Relaxed point defects in HgTeGa4Sb4 (Imm2)

Each is one defect in a periodic cell, named by the atoms that it adds and removes. Nearby atoms may have rearranged, and its site needn't be the most stable one. Unless it was free, the lattice is the bulk crystal's, which may come from another functional.

Sb in place of one Te atom (Ga40Hg10Sb41Te9, charge -1), relaxed in r2SCAN+rVV10:
100
Lattice="2.1707 -10.9617 9.3132 8.6827 0 -12.4176 6.512 10.9617 9.3132" pbc="T T T"
Sb 8.684 -2.344 -7.771
Sb 8.683 2.327 -7.768
Hg 8.694 -0.008 -6.347
Ga 8.683 -4.482 -6.234
Sb 10.852 -4.352 -4.704
Sb 10.846 4.354 -4.701
Te 6.513 -0.002 -4.442
Te 10.856 -0.001 -4.435
Ga 10.853 -6.483 -3.127
Ga 6.518 -2.29 -3.064
Ga 6.518 2.296 -3.071
Ga 10.861 6.488 -3.125
Ga 10.853 -2.283 -3.036
Ga 10.854 2.29 -3.039
Sb 8.682 -6.589 -1.601
Sb 4.342 -2.34 -1.571
Sb 8.669 -2.294 -1.555
Sb 13.041 -2.29 -1.559
Sb 4.345 2.334 -1.569
Sb 8.666 2.29 -1.559
Sb 13.038 2.29 -1.554
Sb 13.025 6.592 -1.593
Hg 4.34 -0.004 -0.147
Ga 8.689 -8.674 0.038
Ga 4.347 -4.472 -0.026
Ga 8.699 -4.445 -0.035
Ga 13.017 -4.442 -0.039
Hg 8.831 0.001 -0.024
Hg 12.883 -0.002 -0.017
Ga 8.686 4.449 -0.041
Ga 13.014 4.446 -0.035
Ga 13.025 8.674 0.047
Sb 6.516 -8.62 1.537
Sb 10.859 -4.354 1.51
Sb 6.519 -4.346 1.494
Sb 15.187 4.349 1.499
Sb 6.515 4.357 1.498
Sb 10.848 4.352 1.501
Sb 10.853 8.63 1.538
Te 2.159 -0.003 1.769
Te 6.488 0 1.764
Sb 10.853 -0.003 1.79
Te 15.224 -0.007 1.764
Ga 6.512 -6.474 3.072
Ga 10.856 -6.485 3.072
Ga 10.858 -2.241 3.118
Ga 10.853 2.243 3.115
Ga 2.17 2.289 3.149
Ga 6.508 6.49 3.08
Ga 10.851 6.488 3.061
Ga 2.173 -2.285 3.153
Ga 6.517 -2.274 3.156
Ga 15.19 -2.28 3.161
Ga 6.512 2.283 3.152
Ga 15.194 2.273 3.152
Sb 4.341 -6.601 4.6
Sb 8.682 -6.6 4.592
Sb 8.698 -2.353 4.638
Sb 13.013 -2.356 4.643
Sb 4.344 -2.34 4.648
Sb 8.692 2.349 4.639
Sb 13.014 2.347 4.639
Sb 8.686 6.607 4.599
Sb 13.016 6.602 4.596
Sb 4.339 2.339 4.65
Hg 8.677 -0.003 6.035
Hg 13.028 -0.003 6.033
Hg 4.342 -0.002 6.069
Ga 4.342 -4.475 6.188
Ga 8.682 -4.475 6.18
Ga 4.33 4.482 6.188
Ga 8.674 4.479 6.181
Ga 13.029 4.475 6.181
Ga 4.345 -8.674 6.253
Ga 8.681 8.674 6.257
Sb 6.517 -4.371 7.707
Sb 10.854 -4.371 7.708
Sb 6.508 4.37 7.705
Sb 10.852 4.362 7.704
Sb 2.173 -8.621 7.75
Sb 6.512 8.62 7.752
Te 6.521 -0.002 7.974
Te 10.852 -0.007 7.97
Te 15.189 -0.004 7.973
Ga 6.511 -6.493 9.294
Ga 6.509 6.491 9.294
Ga 6.509 -2.294 9.352
Ga 10.855 -2.292 9.354
Ga 6.506 2.296 9.351
Ga 10.858 2.283 9.35
Sb 4.339 -6.594 10.819
Sb 8.685 -2.34 10.847
Sb 8.685 2.335 10.846
Sb 8.685 6.601 10.815
Hg 8.697 -0.003 12.271
Hg 13.038 0.004 12.272
Ga 8.676 4.471 12.395
Sb 6.505 -4.352 13.919
Te 10.87 -0.002 14.189
Hg 8.682 -0.001 18.475

Hg in place of one Ga atom (Ga39Hg11Sb40Te10, charge -1), relaxed in r2SCAN+rVV10:
100
Lattice="2.1707 -10.9617 9.3132 8.6827 0 -12.4176 6.512 10.9617 9.3132" pbc="T T T"
Sb 8.655 -2.32 -7.823
Sb 8.681 2.342 -7.816
Hg 8.69 0.01 -6.385
Ga 8.68 -4.442 -6.28
Sb 10.847 -4.259 -4.815
Sb 10.837 4.381 -4.742
Te 6.519 -0.004 -4.457
Te 10.847 0.041 -4.454
Ga 10.849 6.499 -3.154
Hg 10.85 -6.417 -3.136
Ga 6.514 -2.291 -3.076
Ga 10.849 -2.271 -3.119
Ga 6.502 2.288 -3.072
Ga 10.852 2.319 -3.088
Sb 8.597 -6.603 -1.576
Sb 8.692 -2.362 -1.596
Sb 13.005 -2.373 -1.598
Sb 4.344 -2.338 -1.578
Sb 4.323 2.344 -1.589
Sb 8.685 2.341 -1.584
Sb 13.017 2.336 -1.578
Sb 13.016 6.596 -1.625
Hg 4.333 0.011 -0.171
Hg 8.695 -0.018 -0.193
Hg 13.008 -0.031 -0.198
Ga 8.641 -8.655 0.041
Ga 4.333 -4.471 -0.039
Ga 8.642 -4.488 -0.034
Ga 13.049 -4.496 -0.033
Ga 8.704 4.477 -0.039
Ga 13.04 4.474 -0.035
Ga 13.013 8.7 -0.012
Sb 10.845 -4.362 1.459
Sb 6.492 -4.34 1.502
Sb 6.54 4.364 1.479
Sb 10.868 4.36 1.482
Sb 15.201 4.356 1.494
Sb 10.861 8.613 1.508
Sb 6.49 -8.638 1.556
Te 6.521 0.017 1.729
Te 10.85 -0.003 1.75
Te 15.166 -0.037 1.722
Te 2.171 0.011 1.753
Ga 10.84 -6.484 3.041
Ga 6.49 -6.478 3.071
Ga 2.166 -2.272 3.13
Ga 6.509 -2.255 3.124
Ga 10.854 -2.299 3.123
Ga 15.211 -2.29 3.149
Ga 15.22 2.247 3.113
Ga 2.212 2.298 3.149
Ga 6.517 2.294 3.13
Ga 10.866 2.288 3.135
Ga 6.513 6.488 3.067
Ga 10.864 6.489 3.066
Sb 4.332 -6.609 4.603
Sb 8.675 -6.606 4.579
Sb 4.351 -2.32 4.609
Sb 8.682 -2.343 4.624
Sb 13.024 -2.327 4.625
Sb 8.688 2.331 4.627
Sb 13.041 2.352 4.619
Sb 8.686 6.589 4.587
Sb 13.033 6.595 4.591
Sb 4.366 2.318 4.659
Hg 8.687 -0.006 6.046
Hg 13.031 0.02 6.035
Ga 4.335 -4.447 6.143
Hg 4.353 -0.017 6.077
Ga 4.314 -8.719 6.221
Ga 8.666 -4.481 6.167
Ga 4.334 4.477 6.167
Ga 8.655 4.465 6.172
Ga 12.993 4.474 6.195
Ga 8.682 8.653 6.247
Sb 2.169 -8.664 7.692
Sb 6.497 -4.372 7.693
Sb 10.846 -4.362 7.685
Sb 6.493 4.346 7.698
Sb 10.813 4.358 7.694
Sb 6.52 8.603 7.749
Te 15.192 0.027 7.943
Te 6.525 -0.02 7.977
Te 10.857 -0.003 7.963
Ga 6.531 -6.492 9.296
Ga 10.85 -2.292 9.343
Ga 6.507 2.275 9.345
Ga 10.848 2.287 9.348
Ga 6.509 6.472 9.275
Ga 6.505 -2.307 9.351
Sb 4.417 -6.612 10.842
Sb 8.68 -2.343 10.838
Sb 8.676 2.336 10.845
Sb 8.677 6.604 10.803
Hg 8.681 -0.005 12.26
Hg 13.023 -0.025 12.259
Ga 8.683 4.478 12.385
Sb 6.521 -4.35 13.916
Te 10.861 -0.047 14.154
Hg 8.695 0.001 18.439
